Relaxed structures from a DFT study of a free-standing (110) film of 8 cation layers cut from polar orthorhombic (Pca21) Hf0.5Zr0.5O2; polar axis c, Hf and Zr in alternate planes, with 3 HF taken up on each face per 37 Å² cell

They can include metastable forms, forms that only their symmetry keeps from distorting, and reference structures, such as a clean host or a free molecule. Many lattices were held, and may come from another functional. Learned potentials proposed many of the starting structures, and made any amorphous part.

A film (6 F, 6 H, 8 Hf, 32 O and 8 Zr atoms), relaxed in r2SCAN+rVV10:
60
Lattice="5.0607 0 0 0 7.2744 0 0 0 30.6" pbc="T T F"
H 0.212 2.036 6.984
F 0.819 0.278 7.283
O 5.019 2.941 7.25
H 4.027 2.956 7.307
F 2.5 3.158 7.374
H 4.44 5.401 7.872
O 5.009 5.328 8.649
F 3.165 0.763 8.754
Zr 1.316 3.575 8.921
O 2.418 5.396 9.071
Hf 1.299 7.083 9.122
O 0.666 1.738 9.632
O 3.114 3.217 10.04
Hf 3.778 5.212 10.579
Zr 3.877 1.498 10.712
O 0.032 6.85 10.801
O 0.507 4.107 10.895
O 2.581 7.116 10.96
O 0.026 1.773 12.378
O 3.037 4.703 12.376
O 2.557 1.957 12.522
Zr 1.295 0.067 12.615
Hf 1.264 3.602 12.723
O 0.556 5.544 13.239
O 3.102 7.063 13.715
Hf 3.803 1.739 14.218
Zr 3.8 5.259 14.343
O 0.007 3.402 14.438
O 0.552 0.65 14.568
O 2.537 3.56 14.585
O 3.082 1.203 16.029
O 0.007 5.567 16.011
O 2.538 5.725 16.157
Zr 1.27 3.867 16.253
Hf 1.274 0.114 16.377
O 0.573 2.064 16.88
O 3.09 3.583 17.355
Hf 3.796 5.525 17.873
Zr 3.828 1.785 17.981
O 0.03 7.17 18.073
O 2.56 0.079 18.218
O 0.51 4.424 18.22
O 0.054 2.01 19.637
O 3.042 5.019 19.702
O 2.567 2.276 19.794
Zr 1.351 0.352 19.884
Hf 1.252 3.914 20.017
O 0.587 5.909 20.555
O 3.2 0.114 20.964
Hf 3.835 2.043 21.474
O 4.953 3.731 21.525
Zr 3.851 5.551 21.676
F 0.643 1.091 21.84
O 2.483 3.797 21.948
H 1.912 3.725 22.724
F 5.038 5.97 23.22
F 3.371 1.573 23.316
H 1.505 6.174 23.291
O 2.497 6.186 23.349
H 2.754 7.089 23.616

A film (6 F, 6 H, 8 Hf, 32 O and 8 Zr atoms), relaxed in r2SCAN+rVV10:
60
Lattice="5.0607 0 0 0 7.2744 0 0 0 30.7" pbc="T T F"
H 2.11 2.021 6.985
F 1.099 0.275 7.36
O 2.46 2.849 7.356
H 3.446 2.794 7.421
F 4.994 3.167 7.588
H 4.456 5.409 7.998
O 4.995 5.426 8.797
F 3.244 0.692 8.89
Zr 1.243 3.581 9.064
O 2.409 5.347 9.144
Hf 1.312 7.074 9.238
O 0.678 1.709 9.759
O 3.118 3.194 10.119
Hf 3.755 5.205 10.677
Zr 3.869 1.481 10.819
O 0.492 4.09 10.998
O 0.024 6.833 10.954
O 2.567 7.078 11.058
O 0.015 1.767 12.491
O 3.032 4.669 12.479
O 2.544 1.926 12.621
Zr 1.274 0.046 12.719
Hf 1.254 3.576 12.841
O 0.556 5.512 13.358
O 3.098 7.036 13.811
Hf 3.788 1.711 14.321
Zr 3.787 5.234 14.445
O 5.053 3.375 14.554
O 0.54 0.624 14.671
O 2.522 3.529 14.687
O 3.071 1.172 16.132
O 5.052 5.543 16.117
O 2.522 5.696 16.258
Zr 1.254 3.84 16.359
Hf 1.259 0.086 16.482
O 0.562 2.035 16.987
O 3.077 3.555 17.456
Hf 3.78 5.497 17.975
Zr 3.812 1.756 18.084
O 0.014 7.142 18.179
O 2.543 0.049 18.321
O 0.495 4.396 18.322
O 0.037 1.984 19.74
O 3.026 4.988 19.803
O 2.549 2.247 19.895
Zr 1.333 0.325 19.986
Hf 1.235 3.886 20.12
O 0.571 5.88 20.657
O 3.184 0.085 21.064
Hf 3.817 2.015 21.576
O 4.936 3.702 21.628
Zr 3.834 5.522 21.777
F 0.623 1.061 21.943
O 2.465 3.769 22.049
H 1.896 3.696 22.826
F 5.02 5.94 23.322
F 3.343 1.545 23.416
H 1.486 6.142 23.392
O 2.478 6.157 23.448
H 2.732 7.061 23.715

A film (6 F, 6 H, 8 Hf, 32 O and 8 Zr atoms), relaxed in r2SCAN+rVV10:
60
Lattice="5.0607 0 0 0 7.2744 0 0 0 30.8" pbc="T T F"
H 2.101 2.006 6.998
F 1.102 0.272 7.364
O 2.451 2.837 7.362
H 3.437 2.784 7.427
F 4.986 3.163 7.594
H 4.449 5.407 8.001
O 4.989 5.424 8.801
F 3.241 0.686 8.894
Zr 1.236 3.577 9.067
O 2.403 5.342 9.146
Hf 1.307 7.069 9.243
O 0.673 1.705 9.762
O 3.113 3.19 10.121
Hf 3.749 5.201 10.679
Zr 3.863 1.477 10.821
O 0.486 4.087 11.001
O 0.017 6.829 10.958
O 2.561 7.072 11.06
O 0.008 1.765 12.494
O 3.026 4.664 12.481
O 2.537 1.922 12.62
Zr 1.267 0.042 12.723
Hf 1.246 3.571 12.844
O 0.552 5.508 13.363
O 3.095 7.033 13.809
Hf 3.781 1.708 14.321
Zr 3.778 5.228 14.445
O 5.045 3.372 14.558
O 0.536 0.624 14.673
O 2.513 3.521 14.686
O 3.067 1.166 16.134
O 5.043 5.543 16.121
O 2.514 5.693 16.247
Zr 1.248 3.836 16.362
Hf 1.251 0.083 16.484
O 0.565 2.032 16.996
O 3.084 3.557 17.441
Hf 3.777 5.493 17.962
Zr 3.798 1.749 18.084
O 0.007 7.143 18.185
O 2.539 0.025 18.313
O 0.496 4.4 18.326
O 0.03 1.993 19.747
O 2.548 2.235 19.846
O 3.016 4.976 19.805
Zr 1.333 0.313 19.984
Hf 1.219 3.863 20.127
O 0.582 5.874 20.682
O 3.203 0.084 21.042
Hf 3.838 1.994 21.563
O 4.933 3.721 21.66
Zr 3.766 5.485 21.738
F 0.712 1.104 21.911
O 2.458 3.637 22.006
H 1.917 3.655 22.804
F 2.453 5.899 23.21
F 3.637 1.514 23.443
O 4.979 6.229 23.442
H 0.904 6.281 23.377
H 4.63 7.063 23.802
